Relaxed structures: P4/mbm Hf3Si2(100) on P42/mnm MgF2(110)

4 cells of Hf3Si2(100) on 5 of MgF2(110), with [001] along [1-11]; the film is strained by +0.9% and −4.5% in the plane and +1.2% along its normal. The learned potential PET-MAD placed the film on the substrate, for up to three pairs of terminations. DFT then relaxed up to 6 Å on each side of the interface, with the rest of the substrate held and the rest of the film rigid, and the same atoms of each slab alone.

The interface (120 F, 48 Hf, 60 Mg and 32 Si atoms), relaxed in r2SCAN+rVV10:
260
Lattice="3.0267 6.4861 0 -12.1067 6.4861 0 0 0 48" pbc="T T F"
F -0.003 0.006 7.34
F -9.083 6.492 7.34
F -6.056 6.492 7.34
F -3.029 6.492 7.34
F -0.003 6.492 7.34
F -1.512 2.018 8.538
F -7.565 4.469 8.527
F -4.538 4.469 8.527
F -1.511 4.469 8.527
F 1.515 4.469 8.527
Mg -10.595 6.487 8.491
Mg -7.568 6.487 8.491
Mg -4.542 6.487 8.491
Mg -1.515 6.487 8.491
Mg 1.512 6.487 8.491
F -10.592 8.504 8.538
F -7.565 8.504 8.538
F -4.538 8.503 8.538
F -1.512 8.504 8.538
F -7.565 10.955 8.527
Mg -6.052 3.244 8.745
Mg -3.025 3.243 8.745
Mg 0.002 3.244 8.745
Mg -9.078 9.73 8.745
Mg -6.052 9.73 8.745
F -9.082 6.482 9.896
F -6.055 6.482 9.896
F -3.029 6.482 9.896
F -0.002 6.482 9.896
F 3.025 6.482 9.896
F -6.053 3.248 10.653
F -3.027 3.248 10.653
F 0 3.248 10.653
F -9.08 9.734 10.653
F -6.053 9.734 10.653
Mg 0 0 11.869
F -1.513 1.288 11.902
Mg -4.54 3.245 11.95
Mg -1.513 3.245 11.95
Mg 1.513 3.245 11.95
F -7.566 5.201 11.907
F -4.539 5.201 11.907
F -1.513 5.201 11.907
F 1.514 5.201 11.907
Mg -9.08 6.486 11.869
Mg -6.053 6.486 11.869
Mg -3.026 6.486 11.869
Mg 0 6.486 11.869
F -10.593 7.774 11.902
F -7.566 7.774 11.902
F -4.54 7.774 11.902
F -1.513 7.774 11.902
Mg -7.567 9.731 11.95
Mg -4.54 9.731 11.95
F -7.566 11.687 11.907
F -6.053 3.243 13.2
F -3.027 3.243 13.2
F 0 3.243 13.2
F -9.08 9.729 13.2
F -6.053 9.729 13.2
F 0 0 13.884
F -9.08 6.486 13.884
F -6.053 6.486 13.884
F -3.027 6.486 13.884
F 0 6.486 13.884
F -1.513 1.963 15.163
Mg -6.053 3.243 15.163
Mg -3.027 3.243 15.163
Mg 0 3.243 15.163
F -7.567 4.523 15.163
F -4.54 4.523 15.163
F -1.513 4.523 15.163
F 1.513 4.523 15.163
Mg -10.593 6.486 15.163
Mg -7.567 6.486 15.163
Mg -4.54 6.486 15.163
Mg -1.513 6.486 15.163
Mg 1.513 6.486 15.163
F -10.593 8.45 15.163
F -7.567 8.45 15.163
F -4.54 8.45 15.163
F -1.513 8.45 15.163
Mg -9.08 9.729 15.163
Mg -6.053 9.729 15.163
F -7.567 11.009 15.163
F 0 0 16.443
F -9.08 6.486 16.443
F -6.053 6.486 16.443
F -3.027 6.486 16.443
F 0 6.486 16.443
F -6.053 3.243 17.127
F -3.027 3.243 17.127
F 0 3.243 17.127
F -9.08 9.729 17.127
F -6.053 9.729 17.127
Mg 0 0 18.407
F -1.513 1.28 18.407
Mg -4.54 3.243 18.407
Mg -1.513 3.243 18.407
Mg 1.513 3.243 18.407
F -7.567 5.206 18.407
F -4.54 5.206 18.407
F -1.513 5.206 18.407
F 1.513 5.206 18.407
Mg -9.08 6.486 18.407
Mg -6.053 6.486 18.407
Mg -3.027 6.486 18.407
Mg 0 6.486 18.407
F -10.593 7.766 18.407
F -7.567 7.766 18.407
F -4.54 7.766 18.407
F -1.513 7.766 18.407
Mg -7.567 9.729 18.407
Mg -4.54 9.729 18.407
F -7.567 11.692 18.407
F -6.053 3.243 19.686
F -3.027 3.243 19.686
F 0 3.243 19.686
F -9.08 9.729 19.686
F -6.053 9.729 19.686
F 0 0 20.37
F -9.08 6.486 20.37
F -6.053 6.486 20.37
F -3.027 6.486 20.37
F 0 6.486 20.37
F -1.538 1.966 21.61
F -1.528 4.531 21.645
F -4.521 8.443 21.591
F -10.599 8.462 21.644
F -7.563 8.451 21.588
Mg -9.073 9.728 21.608
Mg -6.05 9.72 21.622
Mg -3.038 9.729 21.618
Mg -3.019 3.242 21.659
Mg -0.024 3.239 21.65
F -7.563 4.534 21.679
F -4.551 4.519 21.7
F 1.509 4.52 21.701
Mg -10.58 6.496 21.673
Mg -7.562 6.503 21.691
Mg -4.535 6.491 21.66
Mg -1.505 6.481 21.722
Mg 1.481 6.494 21.67
F -1.521 8.45 21.701
F -7.558 11.016 21.659
F -0.03 0.108 22.913
F -3.07 6.44 23.038
F -9.056 6.548 22.973
F -0.005 6.476 23.012
F -6.001 6.583 22.994
F -6.029 9.545 23.549
F -9.049 9.663 23.544
F -0.094 3.177 23.61
F -2.984 3.255 23.648
F -3.087 9.648 23.579
F -7.616 11.703 24.554
Mg -4.572 3.104 24.721
F -7.477 5.257 24.739
Mg -10.59 9.724 24.68
Mg -12.093 6.506 24.837
Mg -7.558 9.761 24.837
F 1.517 5.19 24.915
F -1.542 7.659 24.947
Mg -4.582 9.806 24.863
F -1.575 1.237 25.033
F -1.443 5.1 25.022
Mg -2.997 6.304 25.044
Mg -6.103 6.6 24.995
F -10.491 7.751 24.973
F -7.621 7.798 25.047
F -4.686 5.178 25.094
Mg -9.083 6.354 25.055
Mg -1.557 3.171 25.162
F -4.503 7.781 25.246
Mg -0.001 6.421 25.29
F -6.082 10.178 25.941
F 0.214 2.946 26.073
F -2.998 9.694 26.126
F -9.126 9.927 26.079
F -3.349 3.287 26.184
Hf -4.775 4.76 27.593
Hf -11.158 8.033 27.647
Hf -3.437 8.098 27.692
Hf -9.367 11.378 27.69
Si -7.043 6.058 28.248
Si 0.47 6.076 28.349
Si -5.677 9.271 28.55
Si -1.144 2.905 28.618
Hf -9.612 5.397 28.731
Hf -2.089 5.477 28.77
Hf -3.622 2.152 28.881
Hf -8.195 8.613 28.869
Hf -6.663 3.787 29.887
Hf 0.939 3.773 29.908
Hf -5.166 7.002 29.912
Hf -0.652 0.555 29.956
Si -4.083 4.459 30.223
Si -10.191 7.64 30.223
Si -2.609 7.682 30.247
Si -8.604 10.959 30.236
Hf -7.889 6.457 31.093
Hf -0.325 6.47 31.117
Hf -1.827 3.26 31.192
Hf -6.363 9.733 31.161
Si 0.452 2.028 32.016
Si -5.61 5.258 31.99
Si 1.963 5.253 32.006
Si -4.098 8.51 32.004
Hf -4.551 2.665 32.325
Hf -3.043 5.914 32.343
Hf -9.084 9.145 32.316
Hf -10.606 5.913 32.357
Hf -1.529 1.048 33.456
Hf -7.582 4.291 33.456
Hf -0.016 4.291 33.456
Hf -6.069 7.534 33.456
Si -2.582 3.641 33.804
Si -8.635 6.884 33.804
Si -1.069 6.884 33.804
Si -7.122 10.127 33.804
Hf -4.864 4.856 34.673
Hf -10.917 8.099 34.673
Hf -3.351 8.099 34.673
Hf -9.404 11.342 34.673
Si -1.094 2.833 35.543
Si -7.147 6.076 35.543
Si 0.42 6.076 35.543
Si -5.634 9.319 35.543
Hf -3.667 2.18 35.879
Hf -9.721 5.423 35.879
Hf -2.154 5.423 35.879
Hf -8.207 8.666 35.879
Hf -0.622 0.557 36.974
Hf -6.675 3.8 36.974
Hf 0.891 3.8 36.974
Hf -5.162 7.043 36.974
Si -4.117 4.443 37.346
Si -10.17 7.686 37.346
Si -2.603 7.686 37.346
Si -8.657 10.929 37.346
Hf -1.837 3.235 38.156
Hf -7.891 6.478 38.156
Hf -0.324 6.478 38.156
Hf -6.377 9.721 38.156
Si 0.449 2.043 39.073
Si -5.604 5.286 39.073
Si 1.962 5.286 39.073
Si -4.091 8.529 39.073
Hf -4.547 2.653 39.437
Hf -10.6 5.896 39.437
Hf -3.034 5.896 39.437
Hf -9.087 9.139 39.437
Hf -1.602 1.118 40.391
Hf -7.655 4.361 40.391
Hf -0.088 4.361 40.391
Hf -6.142 7.604 40.391
Si -2.515 3.59 40.8
Si -8.568 6.833 40.8
Si -1.002 6.833 40.8
Si -7.055 10.076 40.8

The strained slab of P4/mbm Hf3Si2(100) alone (48 Hf and 32 Si atoms), relaxed in r2SCAN+rVV10:
80
Lattice="3.0267 6.4861 0 -12.1067 6.4861 0 0 0 26.88" pbc="T T F"
Hf -4.93 4.775 6.908
Hf -10.985 8.015 6.908
Hf -3.419 8.014 6.908
Hf -9.47 11.26 6.908
Si -1.126 2.828 7.608
Si -7.179 6.072 7.608
Si 0.387 6.071 7.608
Si -5.667 9.314 7.608
Hf -3.655 2.133 7.975
Hf -9.707 5.375 7.974
Hf -2.141 5.375 7.974
Hf -8.195 8.619 7.975
Hf -0.655 0.519 9.081
Hf -6.708 3.762 9.08
Hf 0.859 3.762 9.081
Hf -5.194 7.005 9.082
Si -4.138 4.414 9.427
Si -10.192 7.657 9.427
Si -2.625 7.657 9.427
Si -8.678 10.9 9.427
Hf -1.856 3.216 10.314
Hf -7.909 6.459 10.314
Hf -0.342 6.459 10.314
Hf -6.396 9.702 10.314
Si 0.414 2.002 11.183
Si -5.639 5.245 11.183
Si 1.927 5.245 11.183
Si -4.126 8.488 11.183
Hf -4.582 2.646 11.52
Hf -10.635 5.889 11.52
Hf -3.069 5.889 11.52
Hf -9.122 9.132 11.52
Hf -1.559 1.028 12.633
Hf -7.613 4.271 12.633
Hf -0.046 4.271 12.633
Hf -6.099 7.515 12.633
Si -2.612 3.621 12.981
Si -8.666 6.864 12.981
Si -1.099 6.864 12.981
Si -7.152 10.107 12.981
Hf -4.894 4.837 13.851
Hf -10.948 8.08 13.851
Hf -3.381 8.08 13.851
Hf -9.434 11.323 13.851
Si -1.124 2.813 14.72
Si -7.177 6.056 14.72
Si 0.39 6.056 14.72
Si -5.664 9.299 14.72
Hf -3.698 2.16 15.056
Hf -9.751 5.404 15.056
Hf -2.184 5.404 15.056
Hf -8.238 8.647 15.056
Hf -0.652 0.537 16.151
Hf -6.706 3.78 16.151
Hf 0.861 3.78 16.151
Hf -5.192 7.023 16.151
Si -4.147 4.424 16.523
Si -10.2 7.667 16.523
Si -2.634 7.667 16.523
Si -8.687 10.91 16.523
Hf -1.868 3.216 17.334
Hf -7.921 6.459 17.334
Hf -0.354 6.459 17.334
Hf -6.408 9.702 17.334
Si 0.418 2.023 18.25
Si -5.635 5.266 18.25
Si 1.932 5.266 18.25
Si -4.122 8.509 18.25
Hf -4.577 2.634 18.614
Hf -10.631 5.877 18.614
Hf -3.064 5.877 18.614
Hf -9.117 9.12 18.614
Hf -1.632 1.098 19.568
Hf -7.685 4.341 19.568
Hf -0.119 4.341 19.568
Hf -6.172 7.584 19.568
Si -2.545 3.571 19.977
Si -8.599 6.814 19.977
Si -1.032 6.814 19.977
Si -7.085 10.057 19.977

The interface (120 F, 48 Hf, 60 Mg and 32 Si atoms), relaxed in r2SCAN+rVV10:
260
Lattice="3.0267 6.4861 0 -12.1067 6.4861 0 0 0 48" pbc="T T F"
F -0.003 0.006 7.388
F -9.083 6.492 7.388
F -6.056 6.492 7.388
F -3.029 6.492 7.388
F -0.003 6.492 7.388
Mg -10.595 6.487 8.539
Mg -7.568 6.487 8.539
Mg -4.542 6.487 8.539
Mg -1.515 6.487 8.539
Mg 1.512 6.487 8.539
F -1.512 2.018 8.586
F -7.565 4.469 8.575
F -4.538 4.469 8.575
F -1.511 4.469 8.575
F 1.515 4.469 8.575
F -10.592 8.504 8.586
F -7.565 8.504 8.586
F -4.538 8.503 8.586
F -1.512 8.504 8.586
F -7.565 10.955 8.575
Mg -6.052 3.244 8.793
Mg -3.025 3.243 8.793
Mg 0.002 3.244 8.793
Mg -9.078 9.73 8.793
Mg -6.052 9.73 8.793
F -9.082 6.482 9.944
F -6.055 6.482 9.944
F -3.029 6.482 9.944
F -0.002 6.482 9.944
F 3.025 6.482 9.944
F -6.053 3.248 10.701
F -3.027 3.248 10.701
F 0 3.248 10.701
F -9.08 9.734 10.701
F -6.053 9.734 10.701
Mg 0 0 11.917
Mg -9.08 6.486 11.917
Mg -6.053 6.486 11.917
Mg -3.026 6.486 11.917
Mg 0 6.486 11.917
F -1.513 1.288 11.95
Mg -4.54 3.245 11.998
Mg -1.513 3.245 11.998
Mg 1.513 3.245 11.998
F -7.566 5.201 11.955
F -4.539 5.201 11.955
F -1.513 5.201 11.955
F 1.514 5.201 11.955
F -10.593 7.774 11.95
F -7.566 7.774 11.95
F -4.54 7.774 11.95
F -1.513 7.774 11.95
Mg -7.567 9.731 11.998
Mg -4.54 9.731 11.998
F -7.566 11.687 11.955
F -6.053 3.243 13.248
F -3.027 3.243 13.248
F 0 3.243 13.248
F -9.08 9.729 13.248
F -6.053 9.729 13.248
F 0 0 13.932
F -9.08 6.486 13.932
F -6.053 6.486 13.932
F -3.027 6.486 13.932
F 0 6.486 13.932
F -1.513 1.963 15.211
Mg -6.053 3.243 15.211
Mg -3.027 3.243 15.211
Mg 0 3.243 15.211
F -7.567 4.523 15.211
F -4.54 4.523 15.211
F -1.513 4.523 15.211
F 1.513 4.523 15.211
Mg -10.593 6.486 15.211
Mg -7.567 6.486 15.211
Mg -4.54 6.486 15.211
Mg -1.513 6.486 15.211
Mg 1.513 6.486 15.211
F -10.593 8.45 15.211
F -7.567 8.45 15.211
F -4.54 8.45 15.211
F -1.513 8.45 15.211
Mg -9.08 9.729 15.211
Mg -6.053 9.729 15.211
F -7.567 11.009 15.211
F 0 0 16.491
F -9.08 6.486 16.491
F -6.053 6.486 16.491
F -3.027 6.486 16.491
F 0 6.486 16.491
F -6.053 3.243 17.175
F -3.027 3.243 17.175
F 0 3.243 17.175
F -9.08 9.729 17.175
F -6.053 9.729 17.175
Mg 0 0 18.454
F -1.513 1.28 18.454
Mg -4.54 3.243 18.454
Mg -1.513 3.243 18.454
Mg 1.513 3.243 18.454
F -7.567 5.206 18.454
F -4.54 5.206 18.454
F -1.513 5.206 18.454
F 1.513 5.206 18.454
Mg -9.08 6.486 18.454
Mg -6.053 6.486 18.454
Mg -3.027 6.486 18.454
Mg 0 6.486 18.454
F -10.593 7.766 18.454
F -7.567 7.766 18.454
F -4.54 7.766 18.454
F -1.513 7.766 18.454
Mg -7.567 9.729 18.454
Mg -4.54 9.729 18.454
F -7.567 11.692 18.454
F -6.053 3.243 19.734
F -3.027 3.243 19.734
F 0 3.243 19.734
F -9.08 9.729 19.734
F -6.053 9.729 19.734
F 0 0 20.418
F -9.08 6.486 20.418
F -6.053 6.486 20.418
F -3.027 6.486 20.418
F 0 6.486 20.418
Mg -6.054 3.246 21.669
Mg -3.019 3.257 21.687
Mg 0.007 3.257 21.72
F -7.566 4.533 21.657
F -4.537 4.521 21.669
F -1.503 4.527 21.675
F 1.509 4.527 21.659
Mg -10.596 6.488 21.694
Mg -7.548 6.49 21.718
Mg -4.539 6.477 21.726
Mg -1.509 6.486 21.731
Mg 1.506 6.477 21.735
F -4.536 8.44 21.69
F -1.494 8.447 21.727
F -10.606 8.453 21.724
F -7.562 8.462 21.736
Mg -9.09 9.741 21.697
Mg -6.036 9.731 21.678
F -7.553 11.008 21.707
F -1.508 1.961 21.761
F -9.082 6.532 22.973
F -6.036 6.465 23.025
F -3.021 6.452 23.029
F -9.068 12.907 22.997
F -0.009 6.392 23.067
F -6.088 3.28 23.593
F -2.986 3.382 23.642
F -5.984 9.799 23.639
F 0.024 3.384 23.719
F -9.128 9.831 23.659
F -1.433 1.262 24.834
F -7.448 7.845 24.821
F -1.518 7.751 24.785
Mg -7.523 9.832 24.781
Mg -1.481 3.216 24.923
Mg -4.584 3.285 24.86
F -7.631 5.295 24.939
Mg -9.051 6.678 24.914
F -10.661 7.816 24.875
F -4.497 5.265 24.971
Mg -3.067 6.609 25.024
F -4.601 7.82 25.031
Mg -4.523 9.802 24.968
F -7.496 11.78 24.985
Mg -9.059 12.958 24.988
Mg 1.494 3.265 25.13
F 1.546 5.213 25.089
Mg -6.058 6.475 25.095
Mg 0.041 6.537 25.113
F -1.616 5.229 25.461
F -3.036 2.841 26.024
F -6.043 3.335 26.081
F -8.894 9.373 26.067
F -0.116 3.273 26.349
F -6.079 10.012 26.285
Hf -1.641 5.283 27.926
Hf -7.968 8.572 27.919
Hf -3.296 2.089 27.975
Hf -9.219 5.125 27.978
Si -10.419 7.545 28.209
Si -2.795 7.697 28.216
Si -4.22 4.716 28.255
Si -8.788 11.227 28.269
Hf -0.459 2.536 28.977
Hf -6.487 5.973 29.035
Hf 1.086 5.979 29.022
Hf -5.083 8.897 29.087
Si -2.747 3.798 29.947
Si -8.818 7.01 29.941
Si -1.258 7.019 29.96
Si -7.328 10.244 29.967
Hf -5.34 3.12 30.262
Hf -9.883 9.588 30.277
Hf -11.347 6.336 30.417
Hf -3.789 6.347 30.392
Hf -2.299 1.519 31.376
Hf -8.366 4.749 31.359
Hf -0.785 4.758 31.365
Hf -6.847 7.988 31.407
Si 0.25 2.17 31.736
Si -5.805 5.382 31.744
Si 1.765 5.383 31.749
Si -4.282 8.649 31.747
Hf -3.521 4.17 32.629
Hf -9.567 7.446 32.617
Hf -1.994 7.448 32.622
Hf -8.068 10.65 32.635
Si -1.246 2.983 33.491
Si -7.299 6.226 33.491
Si 0.267 6.226 33.491
Si -5.786 9.469 33.491
Hf -0.193 0.392 33.837
Hf -6.247 3.635 33.837
Hf 1.32 3.635 33.837
Hf -4.733 6.878 33.837
Hf -3.22 2.013 34.94
Hf -9.274 5.256 34.94
Hf -1.707 5.256 34.94
Hf -7.76 8.499 34.94
Si -4.273 4.606 35.287
Si -10.327 7.849 35.287
Si -2.76 7.849 35.287
Si -8.813 11.092 35.287
Hf -0.502 2.571 36.135
Hf -6.555 5.814 36.135
Hf 1.012 5.814 36.135
Hf -5.042 9.057 36.135
Si -2.785 3.783 37.011
Si -8.838 7.026 37.011
Si -1.272 7.026 37.011
Si -7.325 10.269 37.011
Hf -5.331 3.131 37.375
Hf -11.384 6.374 37.375
Hf -3.818 6.374 37.375
Hf -9.871 9.617 37.375
Hf -2.299 1.485 38.411
Hf -8.352 4.728 38.411
Hf -0.785 4.728 38.411
Hf -6.839 7.971 38.411
Si 0.253 2.162 38.782
Si -5.8 5.405 38.782
Si 1.767 5.405 38.782
Si -4.287 8.648 38.782
Hf -3.499 4.24 39.718
Hf -9.552 7.483 39.718
Hf -1.986 7.483 39.718
Hf -8.039 10.726 39.718
Si -1.254 2.898 40.513
Si -7.307 6.141 40.513
Si 0.259 6.141 40.513
Si -5.794 9.384 40.513
Hf -0.213 0.412 40.763
Hf -6.266 3.655 40.763
Hf 1.3 3.655 40.763
Hf -4.753 6.898 40.763

The strained slab of P4/mbm Hf3Si2(100) alone (48 Hf and 32 Si atoms), relaxed in r2SCAN+rVV10:
80
Lattice="3.0267 6.4861 0 -12.1067 6.4861 0 0 0 25.92" pbc="T T F"
Hf -3.16 2.099 6.525
Hf -9.205 5.336 6.533
Hf -1.616 5.321 6.549
Hf -7.678 8.57 6.541
Si -4.179 4.616 6.781
Si -2.677 7.83 6.779
Si -10.236 7.85 6.781
Si -8.727 11.082 6.779
Hf -0.408 2.627 7.636
Hf -6.451 5.893 7.635
Hf 1.139 5.943 7.629
Hf -4.925 9.162 7.632
Si -2.69 3.842 8.529
Si -8.743 7.088 8.528
Si -1.175 7.089 8.528
Si -7.229 10.329 8.528
Hf -5.247 3.171 8.885
Hf -11.297 6.411 8.889
Hf -3.733 6.414 8.886
Hf -9.792 9.66 8.881
Hf -2.232 1.579 9.963
Hf -8.285 4.822 9.96
Hf -0.715 4.822 9.953
Hf -6.769 8.065 9.956
Si 0.334 2.217 10.322
Si -5.719 5.461 10.322
Si 1.847 5.462 10.322
Si -4.206 8.705 10.322
Hf -3.443 4.254 11.197
Hf -9.495 7.498 11.198
Hf -1.93 7.495 11.197
Hf -7.984 10.736 11.197
Si -1.17 3.048 12.066
Si -7.223 6.291 12.066
Si 0.343 6.291 12.066
Si -5.71 9.534 12.066
Hf -0.117 0.457 12.412
Hf -6.17 3.7 12.412
Hf 1.396 3.7 12.412
Hf -4.657 6.943 12.412
Hf -3.144 2.078 13.515
Hf -9.197 5.322 13.515
Hf -1.631 5.321 13.515
Hf -7.684 8.564 13.515
Si -4.197 4.671 13.862
Si -10.25 7.914 13.862
Si -2.684 7.914 13.862
Si -8.737 11.157 13.862
Hf -0.425 2.637 14.71
Hf -6.479 5.88 14.71
Hf 1.088 5.88 14.71
Hf -4.965 9.123 14.71
Si -2.709 3.848 15.586
Si -8.762 7.091 15.586
Si -1.195 7.091 15.586
Si -7.249 10.334 15.586
Hf -5.255 3.197 15.95
Hf -11.308 6.44 15.95
Hf -3.741 6.44 15.95
Hf -9.795 9.683 15.95
Hf -2.222 1.55 16.986
Hf -8.276 4.794 16.986
Hf -0.709 4.794 16.986
Hf -6.762 8.037 16.986
Si 0.33 2.227 17.357
Si -5.724 5.471 17.357
Si 1.843 5.471 17.357
Si -4.21 8.714 17.357
Hf -3.422 4.305 18.293
Hf -9.476 7.548 18.293
Hf -1.909 7.548 18.293
Hf -7.962 10.791 18.293
Si -1.178 2.963 19.088
Si -7.231 6.206 19.088
Si 0.336 6.206 19.088
Si -5.718 9.449 19.088
Hf -0.137 0.477 19.338
Hf -6.19 3.72 19.338
Hf 1.377 3.72 19.338
Hf -4.677 6.963 19.338

The interface (120 F, 48 Hf, 60 Mg and 32 Si atoms), relaxed in r2SCAN+rVV10:
260
Lattice="3.0267 6.4861 0 -12.1067 6.4861 0 0 0 48" pbc="T T F"
F -0.003 0.006 7.054
F -9.083 6.492 7.054
F -6.056 6.492 7.054
F -3.029 6.492 7.054
F -0.003 6.492 7.054
F -7.565 4.469 8.241
F -4.538 4.469 8.241
F -1.511 4.469 8.241
F 1.515 4.469 8.241
Mg -10.595 6.487 8.205
Mg -7.568 6.487 8.205
Mg -4.542 6.487 8.205
Mg -1.515 6.487 8.205
Mg 1.512 6.487 8.205
F -7.565 10.955 8.241
F -1.512 2.018 8.253
F -10.592 8.504 8.253
F -7.565 8.504 8.253
F -4.538 8.503 8.253
F -1.512 8.504 8.253
Mg -6.052 3.244 8.46
Mg -3.025 3.243 8.46
Mg 0.002 3.244 8.46
Mg -9.078 9.73 8.46
Mg -6.052 9.73 8.46
F -9.082 6.482 9.611
F -6.055 6.482 9.611
F -3.029 6.482 9.611
F -0.002 6.482 9.611
F 3.025 6.482 9.611
F -6.053 3.248 10.367
F -3.027 3.248 10.367
F 0 3.248 10.367
F -9.08 9.734 10.367
F -6.053 9.734 10.367
Mg 0 0 11.584
F -1.513 1.288 11.617
F -7.566 5.201 11.622
F -4.539 5.201 11.622
F -1.513 5.201 11.622
F 1.514 5.201 11.622
Mg -9.08 6.486 11.584
Mg -6.053 6.486 11.584
Mg -3.026 6.486 11.584
Mg 0 6.486 11.584
F -10.593 7.774 11.617
F -7.566 7.774 11.617
F -4.54 7.774 11.617
F -1.513 7.774 11.617
F -7.566 11.687 11.622
Mg -4.54 3.245 11.664
Mg -1.513 3.245 11.664
Mg 1.513 3.245 11.664
Mg -7.567 9.731 11.664
Mg -4.54 9.731 11.664
F -6.053 3.243 12.914
F -3.027 3.243 12.914
F 0 3.243 12.914
F -9.08 9.729 12.914
F -6.053 9.729 12.914
F 0 0 13.598
F -9.08 6.486 13.598
F -6.053 6.486 13.598
F -3.027 6.486 13.598
F 0 6.486 13.598
F -1.513 1.963 14.878
Mg -6.053 3.243 14.878
Mg -3.027 3.243 14.878
Mg 0 3.243 14.878
F -7.567 4.523 14.878
F -4.54 4.523 14.878
F -1.513 4.523 14.878
F 1.513 4.523 14.878
Mg -10.593 6.486 14.878
Mg -7.567 6.486 14.878
Mg -4.54 6.486 14.878
Mg -1.513 6.486 14.878
Mg 1.513 6.486 14.878
F -10.593 8.45 14.878
F -7.567 8.45 14.878
F -4.54 8.45 14.878
F -1.513 8.45 14.878
Mg -9.08 9.729 14.878
Mg -6.053 9.729 14.878
F -7.567 11.009 14.878
F 0 0 16.158
F -9.08 6.486 16.158
F -6.053 6.486 16.158
F -3.027 6.486 16.158
F 0 6.486 16.158
F -6.053 3.243 16.841
F -3.027 3.243 16.841
F 0 3.243 16.841
F -9.08 9.729 16.841
F -6.053 9.729 16.841
Mg 0 0 18.121
F -1.513 1.28 18.121
Mg -4.54 3.243 18.121
Mg -1.513 3.243 18.121
Mg 1.513 3.243 18.121
F -7.567 5.206 18.121
F -4.54 5.206 18.121
F -1.513 5.206 18.121
F 1.513 5.206 18.121
Mg -9.08 6.486 18.121
Mg -6.053 6.486 18.121
Mg -3.027 6.486 18.121
Mg 0 6.486 18.121
F -10.593 7.766 18.121
F -7.567 7.766 18.121
F -4.54 7.766 18.121
F -1.513 7.766 18.121
Mg -7.567 9.729 18.121
Mg -4.54 9.729 18.121
F -7.567 11.692 18.121
F -6.053 3.243 19.401
F -3.027 3.243 19.401
F 0 3.243 19.401
F -9.08 9.729 19.401
F -6.053 9.729 19.401
F 0 0 20.084
F -9.08 6.486 20.084
F -6.053 6.486 20.084
F -3.027 6.486 20.084
F 0 6.486 20.084
F -4.53 4.528 21.326
Mg -7.566 6.476 21.34
F -1.502 1.953 21.393
Mg -6.045 3.246 21.357
Mg -3.03 3.235 21.357
Mg 0.004 3.243 21.388
F -7.581 4.516 21.36
F -1.513 4.513 21.361
F 1.516 4.517 21.359
Mg -10.608 6.478 21.39
Mg -4.532 6.48 21.391
Mg -1.523 6.476 21.351
Mg 1.533 6.475 21.374
F -10.598 8.438 21.396
F -7.563 8.441 21.387
F -4.548 8.445 21.398
F -1.513 8.437 21.353
Mg -9.079 9.727 21.393
Mg -6.06 9.726 21.381
F -7.562 11.007 21.364
F -0.003 6.443 22.616
F -6.081 6.437 22.654
F -9.064 6.471 22.654
F -3.003 6.465 22.685
F -9.079 12.911 22.724
F -3.049 3.249 23.307
F -6.017 3.316 23.285
F 0.008 3.291 23.381
F -9.066 9.758 23.354
F -6.082 9.782 23.391
Mg -0.001 6.476 24.515
F -4.575 7.763 24.486
F -1.535 1.242 24.587
Mg -1.573 3.243 24.599
Mg -9.077 6.535 24.576
Mg -6.019 6.46 24.603
F -10.607 7.745 24.623
Mg -4.511 9.737 24.566
Mg -4.49 3.24 24.7
Mg 1.503 3.227 24.724
F -7.586 5.245 24.746
F -4.517 5.226 24.666
F -1.507 5.244 24.732
Mg -3.037 6.529 24.694
F -7.514 7.735 24.729
F -1.472 7.728 24.668
Mg -7.541 9.735 24.736
F 1.47 5.211 24.781
Mg 3.021 6.473 24.796
F -7.505 11.718 24.791
F -3.045 9.55 25.719
F -9.053 9.597 25.831
F -0.182 3.14 25.939
F -2.97 3.237 25.884
F -5.912 9.708 26.067
Si -11.674 6.876 27.826
Si -4.158 6.927 27.797
Si -5.717 3.669 28.012
Si -10.162 10.171 28.047
Hf -0.478 2.895 28.101
Hf -5.167 9.409 28.128
Hf -6.558 6.119 28.404
Hf 1.029 6.124 28.396
Hf -3.673 4.632 29.245
Hf -2.113 7.847 29.246
Hf -9.676 7.845 29.275
Hf -8.181 11.124 29.329
Si -2.535 2.012 29.602
Si -1.062 5.165 29.634
Si -8.622 5.174 29.676
Si -7.092 8.48 29.654
Hf -0.283 0.8 30.546
Hf -4.824 7.281 30.545
Hf -6.365 4.02 30.611
Hf 1.2 4.024 30.613
Si -4.056 2.805 31.366
Si -10.104 6.063 31.393
Si -2.541 6.054 31.363
Si -8.601 9.291 31.396
Hf -7.549 6.704 31.741
Hf 0.013 6.71 31.717
Hf -1.514 3.461 31.754
Hf -6.053 9.944 31.768
Hf -4.506 5.076 32.831
Hf -10.572 8.32 32.842
Hf -2.999 8.316 32.829
Hf -9.05 11.566 32.841
Si -1.033 1.185 33.205
Si -7.087 4.428 33.205
Si 0.48 4.428 33.205
Si -5.573 7.671 33.205
Hf -3.315 2.401 34.074
Hf -9.369 5.644 34.074
Hf -1.802 5.644 34.074
Hf -7.855 8.887 34.074
Si -5.598 3.62 34.943
Si -11.651 6.863 34.943
Si -4.085 6.863 34.943
Si -10.138 10.106 34.943
Hf -0.597 2.967 35.29
Hf -6.65 6.21 35.29
Hf 0.917 6.21 35.29
Hf -5.137 9.453 35.29
Hf -3.624 4.59 36.377
Hf -9.677 7.833 36.377
Hf -2.11 7.833 36.377
Hf -8.164 11.076 36.377
Si -2.574 1.999 36.722
Si -8.627 5.242 36.722
Si -1.06 5.242 36.722
Si -7.114 8.485 36.722
Hf -0.29 0.779 37.593
Hf -6.344 4.022 37.593
Hf 1.223 4.022 37.593
Hf -4.83 7.265 37.593
Si -4.067 2.817 38.458
Si -10.121 6.06 38.458
Si -2.554 6.06 38.458
Si -8.607 9.303 38.458
Hf -1.501 3.477 38.804
Hf -7.554 6.721 38.804
Hf 0.012 6.721 38.804
Hf -6.041 9.964 38.804
Hf -4.52 5.07 39.882
Hf -10.573 8.313 39.882
Hf -3.007 8.313 39.882
Hf -9.06 11.556 39.882
Si -1.008 1.157 40.277
Si -7.061 4.4 40.277
Si 0.505 4.4 40.277
Si -5.548 7.643 40.277
Hf -3.266 2.432 41.016
Hf -9.319 5.675 41.016
Hf -1.753 5.675 41.016
Hf -7.806 8.918 41.016
